Relaxed structures from a DFT study of an adlayer of BH on W(110)

They can include metastable forms and reference structures, such as a clean host or a free molecule. Learned potentials proposed many of the starting structures, and made any amorphous part.

A slab (B27H27W64), relaxed in rev-vdW-DF2 with the first 32 atoms held:
118
Lattice="10.9878 0 0 -3.6626 10.3594 0 0 0 22.5" pbc="T T F"
W 0 0 6
W 2.747 0 6
W 5.494 0 6
W 8.241 0 6
W -0.916 2.59 6
W 1.831 2.59 6
W 4.578 2.59 6
W 7.325 2.59 6
W -1.831 5.18 6
W 0.916 5.18 6
W 3.663 5.18 6
W 6.41 5.18 6
W -2.747 7.769 6
W 0 7.769 6
W 2.747 7.769 6
W 5.494 7.769 6
W 0.916 1.295 8.243
W 3.663 1.295 8.243
W 6.41 1.295 8.243
W 9.156 1.295 8.243
W 0 3.885 8.243
W 2.747 3.885 8.243
W 5.494 3.885 8.243
W 8.241 3.885 8.243
W -0.916 6.475 8.243
W 1.831 6.475 8.243
W 4.578 6.475 8.243
W 7.325 6.475 8.243
W -1.831 9.064 8.243
W 0.916 9.064 8.243
W 3.663 9.064 8.243
W 6.41 9.064 8.243
W -0.004 0.029 10.443
W -2.732 7.766 10.435
W 2.748 0.009 10.452
W 1.821 2.598 10.471
W 4.586 2.577 10.473
W 7.344 2.573 10.529
W 10.062 2.61 10.508
W 6.403 5.134 10.465
W -1.824 5.187 10.533
W 0.912 5.214 10.492
W 3.665 5.178 10.461
W 0.002 7.772 10.52
W 2.731 7.765 10.516
W 5.47 7.754 10.456
W 1.841 10.345 10.532
W 4.581 10.349 10.496
W 3.562 1.326 12.644
W 7.274 6.468 12.603
W 6.499 9.002 12.641
W -1.849 9.158 12.595
W 0.891 1.409 12.743
W 2.761 3.891 12.699
W 5.478 3.865 12.725
W 0.075 3.999 12.718
W 4.62 6.495 12.698
W 9.238 1.217 12.754
W 6.372 1.278 12.819
W 1.912 6.504 12.756
W 0.934 9.08 12.837
W 3.718 9.063 12.79
W 8.267 3.874 12.854
W -0.989 6.527 12.934
B 10.676 0.097 14.247
B 6.79 4.939 14.197
B 5.155 8.142 14.215
B -0.611 10.051 14.245
B 7.812 0.368 14.271
B 2.437 2.29 14.323
B 9.878 2.92 14.302
B 3.403 5.259 14.309
B -2.615 7.472 14.254
B 4.824 0.339 14.402
B 5.047 2.083 14.375
B 2.091 7.99 14.365
B 8.185 2.138 14.498
B -1.251 4.817 14.515
B 1.691 4.846 14.49
H 6.732 0.974 14.628
H 1.25 2.051 14.599
H 5.747 4.369 14.598
B 0.248 5.658 14.633
H 5.043 6.974 14.577
B -1.157 8.344 14.585
H 0.623 0.472 14.908
B 2.813 3.722 15.131
B 7.292 6.31 15.073
H -2.447 8.457 15.088
B 6.255 9.155 15.101
B 3.455 1.164 15.156
H 4.038 5.69 15.217
B 1.7 6.479 15.192
H 2.574 0.081 15.347
B 9.224 0.403 15.287
B 8.119 4.746 15.262
B 1.41 9.181 15.299
B 4.523 9.364 15.257
H -0.733 2.741 15.426
H 5.187 2.661 15.406
B -2.014 6.225 15.363
H 2.635 8.628 15.368
H 5.541 0.003 15.501
H -0.363 4.828 15.515
H 0.411 6.664 15.488
H 7.731 2.415 15.556
H 1.633 4.055 15.565
H -0.646 8.202 15.639
H 6.561 6.681 15.942
H 6.873 8.755 16.046
H 3.456 3.721 16.14
H 9.385 0.992 16.311
H 3.536 1.301 16.348
H 8.015 4.139 16.287
H 2.182 6.424 16.29
H 0.871 8.968 16.345
H 3.992 9.088 16.3
H -1.5 6.526 16.397

A slab (B27H27W64), relaxed in rev-vdW-DF2 with the first 32 atoms held:
118
Lattice="10.9878 0 0 -3.6626 10.3594 0 0 0 22.5" pbc="T T F"
W 0 0 6
W 2.747 0 6
W 5.494 0 6
W 8.241 0 6
W -0.916 2.59 6
W 1.831 2.59 6
W 4.578 2.59 6
W 7.325 2.59 6
W -1.831 5.18 6
W 0.916 5.18 6
W 3.663 5.18 6
W 6.41 5.18 6
W -2.747 7.769 6
W 0 7.769 6
W 2.747 7.769 6
W 5.494 7.769 6
W 0.916 1.295 8.243
W 3.663 1.295 8.243
W 6.41 1.295 8.243
W 9.156 1.295 8.243
W 0 3.885 8.243
W 2.747 3.885 8.243
W 5.494 3.885 8.243
W 8.241 3.885 8.243
W -0.916 6.475 8.243
W 1.831 6.475 8.243
W 4.578 6.475 8.243
W 7.325 6.475 8.243
W -1.831 9.064 8.243
W 0.916 9.064 8.243
W 3.663 9.064 8.243
W 6.41 9.064 8.243
W -0.008 0.028 10.449
W 3.651 5.182 10.438
W 2.747 0 10.453
W -0.92 2.613 10.487
W 1.826 2.591 10.456
W 4.592 2.578 10.473
W 7.353 2.567 10.545
W 6.407 5.142 10.464
W -1.833 5.185 10.534
W 0.911 5.222 10.482
W -2.735 7.757 10.458
W 0.005 7.776 10.528
W 2.732 7.768 10.508
W 5.481 7.75 10.45
W 4.587 10.355 10.509
W 1.849 10.35 10.55
W 3.546 1.304 12.64
W 5.416 3.879 12.639
W 6.504 9.003 12.633
W -1.837 9.153 12.631
W 0.871 1.404 12.727
W 2.749 3.873 12.677
W 0.089 3.987 12.667
W 7.256 6.423 12.66
W 4.612 6.477 12.678
W 9.211 1.254 12.831
W 1.926 6.5 12.757
W 3.734 9.043 12.774
W 0.953 9.075 12.832
W 6.391 1.301 12.883
W 8.276 3.805 12.873
W -0.98 6.515 12.929
B 5.209 8.084 14.197
B 10.688 0.085 14.259
B 7.814 0.284 14.254
B 4.969 2.138 14.329
B 2.396 2.27 14.313
B -1.004 2.917 14.27
B 6.863 4.825 14.279
B 3.492 5.187 14.299
B -2.599 7.383 14.295
B -0.572 10.031 14.277
B 4.822 0.371 14.408
B 2.118 8.013 14.367
B 6.661 3.06 14.534
B -1.136 4.779 14.48
B 1.757 4.888 14.477
H 5.1 6.909 14.549
H 1.211 2.027 14.582
B 0.311 5.721 14.603
B -1.17 8.291 14.615
H 6.905 1.011 14.661
H 0.632 0.419 14.944
H 5.966 4.286 15.012
B 2.776 3.696 15.136
H -2.463 8.398 15.099
B 6.263 9.14 15.117
B 9.194 0.396 15.217
B 3.417 1.156 15.169
H 4.123 5.601 15.221
B 7.375 6.191 15.157
B 1.76 6.508 15.197
B 4.539 9.297 15.243
H 2.55 0.058 15.347
H 4.795 2.733 15.348
B 8.305 4.643 15.295
B 1.407 9.209 15.291
H -0.718 2.655 15.402
B -1.901 6.172 15.357
H 2.639 8.668 15.371
H 5.558 0.031 15.487
H 1.608 4.083 15.529
H -0.24 4.811 15.462
H 0.479 6.681 15.511
H 6.95 2.644 15.615
H -0.659 8.21 15.675
H 6.888 8.71 16.044
H 6.675 6.561 16.054
H 9.256 1.058 16.212
H 3.366 3.685 16.181
H 8.278 4.029 16.318
H 2.263 6.421 16.284
H 0.873 8.995 16.338
H 4.016 9 16.285
H 3.511 1.3 16.361
H -1.39 6.452 16.4

A slab (B27H27W64), relaxed in rev-vdW-DF2 with the first 32 atoms held:
118
Lattice="10.9878 0 0 -3.6626 10.3594 0 0 0 22.5" pbc="T T F"
W 0 0 6
W 2.747 0 6
W 5.494 0 6
W 8.241 0 6
W -0.916 2.59 6
W 1.831 2.59 6
W 4.578 2.59 6
W 7.325 2.59 6
W -1.831 5.18 6
W 0.916 5.18 6
W 3.663 5.18 6
W 6.41 5.18 6
W -2.747 7.769 6
W 0 7.769 6
W 2.747 7.769 6
W 5.494 7.769 6
W 0.916 1.295 8.243
W 3.663 1.295 8.243
W 6.41 1.295 8.243
W 9.156 1.295 8.243
W 0 3.885 8.243
W 2.747 3.885 8.243
W 5.494 3.885 8.243
W 8.241 3.885 8.243
W -0.916 6.475 8.243
W 1.831 6.475 8.243
W 4.578 6.475 8.243
W 7.325 6.475 8.243
W -1.831 9.064 8.243
W 0.916 9.064 8.243
W 3.663 9.064 8.243
W 6.41 9.064 8.243
W 5.51 0.007 10.421
W 0.002 7.746 10.372
W -0.002 0.004 10.524
W 2.717 -0.001 10.479
W 8.224 0.003 10.485
W 1.817 2.547 10.472
W -0.884 2.565 10.527
W 4.594 2.577 10.473
W 7.33 2.613 10.497
W 3.668 5.202 10.484
W 6.413 5.21 10.515
W 9.143 5.16 10.453
W 2.754 7.742 10.519
W 5.516 7.806 10.516
W 8.223 7.764 10.472
W 0.95 5.157 10.555
W -0.912 6.562 12.524
W 0.867 8.981 12.492
W 2.743 3.76 12.607
W 3.769 1.174 12.722
W 6.443 1.353 12.723
W 5.437 3.934 12.741
W 8.352 3.878 12.697
W 4.657 6.674 12.718
W -1.819 9.051 12.748
W 6.504 9.126 12.737
W 9.183 1.269 12.759
W 0.028 3.998 12.828
W 3.562 9.095 12.834
W 0.945 1.329 12.955
W 7.417 6.332 12.963
W 1.905 6.462 13.169
B 3.571 5.182 14.017
H 4.877 5.326 14.081
B 1.608 10.258 14.128
B -1.601 5.374 14.203
B 2.395 0.334 14.349
B 1.539 3.043 14.333
B 0.127 5.795 14.334
B 0.146 7.655 14.268
B 9.24 2.673 14.446
B 6.839 4.558 14.407
B 7.657 8.179 14.433
B 1.81 8.445 14.399
B 4.993 9.737 14.352
B 7.663 1.878 14.547
B 4.51 2.543 14.53
B 6.301 2.923 14.538
B 6.076 7.248 14.498
H 0.532 3.765 14.635
H -1.414 9.492 14.636
B 4.617 8.063 14.675
B 10.424 1.399 14.782
B 2.948 3.848 14.926
B 7.276 0.213 14.999
B 3.902 0.933 15.017
B 1.23 1.489 15.082
B 6.189 8.828 15.137
B 7.855 3.419 15.226
H 4.853 0.032 15.339
H -0.353 8.002 15.304
H -2.56 8.095 15.341
H -0.871 2.656 15.366
H -1.777 5.311 15.374
B 6.904 6.007 15.366
H 5.496 2.539 15.505
H 6.153 4.964 15.495
B 2.861 5.568 15.497
B 1.288 6.346 15.493
H 2.118 8.468 15.548
H 4.875 10.268 15.469
H 3.804 3.204 15.609
H 0.234 5.501 15.588
H 7.601 1.304 15.681
H 5.816 6.561 15.681
H 3.988 7.872 15.677
H 10.143 0.763 15.759
H 2.237 4.474 15.922
H 3.076 10.166 15.999
H 3.73 1.097 16.204
H 1.354 1.386 16.272
H 7.638 6.139 16.292
H 6.428 9.08 16.286
H 8.044 3.66 16.385
H 3.574 5.953 16.382
H 1.102 6.887 16.546
